Relaxed structures from a DFT study of Mo(CO)3 adsorbed on Mo(321)

They can include metastable forms and reference structures, such as a clean host or a free molecule. Learned potentials proposed many of the starting structures, and made any amorphous part.

A slab (C3Mo67O3), relaxed in rev-vdW-DF2 with the first 30 atoms held:
73
Lattice="9.9571 0 0 -1.9914 11.1768 0 0 0 22.5" pbc="T T F"
Mo 0 0 6
Mo 7.966 1.863 6
Mo 5.974 3.726 6
Mo 3.983 5.588 6
Mo 1.991 7.451 6
Mo 0 9.314 6
Mo 2.987 0.532 6.841
Mo 0.996 2.395 6.841
Mo 8.961 4.258 6.841
Mo 6.97 6.121 6.841
Mo 4.978 7.983 6.841
Mo 2.987 9.846 6.841
Mo 5.974 1.065 7.683
Mo 3.983 2.927 7.683
Mo 1.991 4.79 7.683
Mo 0 6.653 7.683
Mo 7.966 8.516 7.683
Mo 5.974 10.379 7.683
Mo 8.961 1.597 8.525
Mo 6.97 3.46 8.525
Mo 4.978 5.322 8.525
Mo 2.987 7.185 8.525
Mo 0.996 9.048 8.525
Mo -0.996 10.911 8.525
Mo 3.983 0.266 9.366
Mo 1.991 2.129 9.366
Mo 0 3.992 9.366
Mo 7.966 5.854 9.366
Mo 5.974 7.717 9.366
Mo 3.983 9.58 9.366
Mo 6.986 0.793 10.216
Mo 5.001 2.646 10.211
Mo 2.994 4.53 10.187
Mo 1.018 6.382 10.223
Mo -0.982 8.248 10.223
Mo 6.988 10.107 10.221
Mo 0.032 1.299 11.067
Mo 8.012 3.178 11.08
Mo 6.001 5.05 11.069
Mo 4.007 6.893 11.058
Mo 2.028 8.76 11.076
Mo 0.034 10.621 11.071
Mo 2.987 1.823 11.847
Mo 1.014 3.718 11.9
Mo -0.934 5.607 11.895
Mo 7.004 7.433 11.903
Mo 5.004 9.286 11.919
Mo 3.018 11.175 11.938
Mo 4.006 4.186 12.661
Mo 0.052 8.02 12.749
Mo 7.981 0.511 12.784
Mo 6.023 2.37 12.777
Mo 2.038 6.14 12.783
Mo 7.964 9.825 12.788
Mo 1.011 1.062 13.491
Mo 9.01 2.956 13.486
Mo 6.98 4.745 13.511
Mo 2.978 8.624 13.495
Mo 0.948 10.378 13.49
Mo 4.86 6.664 13.639
Mo -0.068 5.392 14.229
Mo 3.931 1.655 14.293
Mo 2.093 3.434 14.26
Mo 7.855 7.07 14.277
Mo 5.91 9.059 14.261
Mo 4.054 10.918 14.33
C 3.358 5.375 14.538
O 2.061 5.429 15.092
Mo 5.013 4.143 15.194
C 6.32 6.054 15.317
C 5.406 2.278 15.742
O 5.615 1.043 15.983
O 5.955 5.522 16.443

A slab (C3Mo67O3), relaxed in rev-vdW-DF2 with the first 30 atoms held:
73
Lattice="9.9571 0 0 -1.9914 11.1768 0 0 0 22.5" pbc="T T F"
Mo 0 0 6
Mo 7.966 1.863 6
Mo 5.974 3.726 6
Mo 3.983 5.588 6
Mo 1.991 7.451 6
Mo 0 9.314 6
Mo 2.987 0.532 6.841
Mo 0.996 2.395 6.841
Mo 8.961 4.258 6.841
Mo 6.97 6.121 6.841
Mo 4.978 7.983 6.841
Mo 2.987 9.846 6.841
Mo 5.974 1.065 7.683
Mo 3.983 2.927 7.683
Mo 1.991 4.79 7.683
Mo 0 6.653 7.683
Mo 7.966 8.516 7.683
Mo 5.974 10.379 7.683
Mo 8.961 1.597 8.525
Mo 6.97 3.46 8.525
Mo 4.978 5.322 8.525
Mo 2.987 7.185 8.525
Mo 0.996 9.048 8.525
Mo -0.996 10.911 8.525
Mo 3.983 0.266 9.366
Mo 1.991 2.129 9.366
Mo 0 3.992 9.366
Mo 7.966 5.854 9.366
Mo 5.974 7.717 9.366
Mo 3.983 9.58 9.366
Mo 6.984 0.796 10.234
Mo 5.008 2.651 10.221
Mo 2.995 4.517 10.172
Mo 1.003 6.383 10.208
Mo -0.992 8.256 10.21
Mo 6.984 10.107 10.23
Mo 4.004 6.907 11.022
Mo 0.027 1.292 11.067
Mo 8.013 3.179 11.095
Mo 6.01 5.066 11.086
Mo 2.025 8.778 11.063
Mo 0.037 10.627 11.069
Mo 5.018 0.002 11.943
Mo 2.999 1.82 11.855
Mo 1.015 3.703 11.897
Mo -0.932 5.602 11.874
Mo 7.022 7.447 11.922
Mo 4.997 9.283 11.93
Mo 3.991 4.194 12.668
Mo 2.014 6.132 12.678
Mo 0.053 8.014 12.733
Mo 7.977 0.486 12.803
Mo 6.025 2.4 12.82
Mo 7.947 9.809 12.812
Mo 1 1.048 13.485
Mo 9.042 2.964 13.487
Mo 2.948 8.632 13.493
Mo 0.942 10.379 13.504
Mo 7.057 4.823 13.563
Mo 4.754 6.683 13.568
Mo 3.919 1.63 14.302
Mo 2.079 3.422 14.261
Mo 0.052 5.421 14.252
Mo 8.029 7.106 14.277
Mo 4.07 10.911 14.335
Mo 5.911 8.995 14.356
C 3.245 5.379 14.502
Mo 5.053 4.273 15.089
C 6.163 6.111 15.183
O 2.053 5.326 15.253
C 5.52 2.382 15.549
O 6.57 7.267 15.795
O 5.672 1.157 15.906

A slab (C3Mo67O3), relaxed in rev-vdW-DF2 with the first 30 atoms held:
73
Lattice="9.9571 0 0 -1.9914 11.1768 0 0 0 22.5" pbc="T T F"
Mo 0 0 6
Mo 7.966 1.863 6
Mo 5.974 3.726 6
Mo 3.983 5.588 6
Mo 1.991 7.451 6
Mo 0 9.314 6
Mo 2.987 0.532 6.841
Mo 0.996 2.395 6.841
Mo 8.961 4.258 6.841
Mo 6.97 6.121 6.841
Mo 4.978 7.983 6.841
Mo 2.987 9.846 6.841
Mo 5.974 1.065 7.683
Mo 3.983 2.927 7.683
Mo 1.991 4.79 7.683
Mo 0 6.653 7.683
Mo 7.966 8.516 7.683
Mo 5.974 10.379 7.683
Mo 8.961 1.597 8.525
Mo 6.97 3.46 8.525
Mo 4.978 5.322 8.525
Mo 2.987 7.185 8.525
Mo 0.996 9.048 8.525
Mo -0.996 10.911 8.525
Mo 3.983 0.266 9.366
Mo 1.991 2.129 9.366
Mo 0 3.992 9.366
Mo 7.966 5.854 9.366
Mo 5.974 7.717 9.366
Mo 3.983 9.58 9.366
Mo 7.001 0.785 10.218
Mo 4.984 2.651 10.174
Mo 2.986 4.52 10.203
Mo 1.004 6.399 10.216
Mo -0.981 8.247 10.231
Mo 6.987 10.11 10.235
Mo 5.988 5.044 11
Mo 0.043 1.322 11.101
Mo 7.997 3.199 11.086
Mo 4.018 6.916 11.063
Mo 2.027 8.768 11.064
Mo 0.022 10.61 11.073
Mo 2.992 11.126 11.823
Mo 3.001 1.838 11.902
Mo 1.055 3.738 11.883
Mo -0.941 5.589 11.914
Mo 6.997 7.42 11.93
Mo 5.024 9.314 11.939
Mo 5.971 2.3 12.662
Mo 4.001 4.26 12.669
Mo 2.05 6.156 12.743
Mo 8.027 0.532 12.837
Mo -0.011 7.954 12.817
Mo 7.983 9.803 12.805
Mo 1.054 1.111 13.498
Mo 6.759 4.796 13.543
Mo 4.945 6.758 13.488
Mo 2.95 8.542 13.516
Mo 1.023 10.363 13.484
Mo 9.007 2.969 13.58
Mo 4.064 1.564 14.249
Mo 2.04 3.557 14.26
Mo 0.058 5.252 14.271
Mo 6.015 8.991 14.307
Mo 7.913 7.127 14.356
Mo 4.053 10.92 14.354
C 5.238 3.52 14.484
Mo 6.974 2.51 15.119
C 8.103 4.363 15.181
O 4.055 3.446 15.26
O 8.579 5.482 15.811
C 6.811 0.505 16.036
O 7.375 1.168 16.9

A slab (C3Mo67O3), relaxed in rev-vdW-DF2 with the first 30 atoms held:
73
Lattice="9.9571 0 0 -1.9914 11.1768 0 0 0 22.5" pbc="T T F"
Mo 0 0 6
Mo 7.966 1.863 6
Mo 5.974 3.726 6
Mo 3.983 5.588 6
Mo 1.991 7.451 6
Mo 0 9.314 6
Mo 2.987 0.532 6.841
Mo 0.996 2.395 6.841
Mo 8.961 4.258 6.841
Mo 6.97 6.121 6.841
Mo 4.978 7.983 6.841
Mo 2.987 9.846 6.841
Mo 5.974 1.065 7.683
Mo 3.983 2.927 7.683
Mo 1.991 4.79 7.683
Mo 0 6.653 7.683
Mo 7.966 8.516 7.683
Mo 5.974 10.379 7.683
Mo 8.961 1.597 8.525
Mo 6.97 3.46 8.525
Mo 4.978 5.322 8.525
Mo 2.987 7.185 8.525
Mo 0.996 9.048 8.525
Mo -0.996 10.911 8.525
Mo 3.983 0.266 9.366
Mo 1.991 2.129 9.366
Mo 0 3.992 9.366
Mo 7.966 5.854 9.366
Mo 5.974 7.717 9.366
Mo 3.983 9.58 9.366
Mo 6.989 0.784 10.212
Mo 4.991 2.659 10.181
Mo 3.003 4.519 10.224
Mo 1.003 6.39 10.218
Mo -0.983 8.241 10.232
Mo 6.985 10.107 10.224
Mo 0.044 1.318 11.075
Mo 8.008 3.195 11.079
Mo 6.007 5.031 11.055
Mo 4.022 6.905 11.073
Mo 2.02 8.761 11.061
Mo 0.025 10.61 11.064
Mo 2.978 11.145 11.841
Mo 3.006 1.845 11.901
Mo 1.066 3.742 11.879
Mo -0.952 5.575 11.931
Mo 5.014 9.311 11.919
Mo 6.989 7.423 11.957
Mo 5.979 2.346 12.672
Mo 4.016 4.284 12.723
Mo 8.024 0.531 12.789
Mo 2.019 6.151 12.757
Mo -0.009 7.948 12.813
Mo 7.99 9.834 12.766
Mo 1.081 1.094 13.487
Mo 9.053 2.92 13.521
Mo 4.929 6.731 13.482
Mo 2.967 8.531 13.502
Mo 0.97 10.354 13.486
Mo 6.807 4.758 13.636
Mo 3.851 10.89 14.243
Mo 4.077 1.555 14.277
Mo 2.041 3.561 14.252
Mo -0.014 5.22 14.274
Mo 7.857 7.212 14.286
Mo 6.009 9.187 14.339
C 5.324 3.453 14.612
Mo 7.02 2.241 15.105
C 8.193 3.956 15.242
O 4.088 3.443 15.274
C 5.707 10.971 15.376
O 8.2 5.256 15.631
O 7.934 0.694 16.246
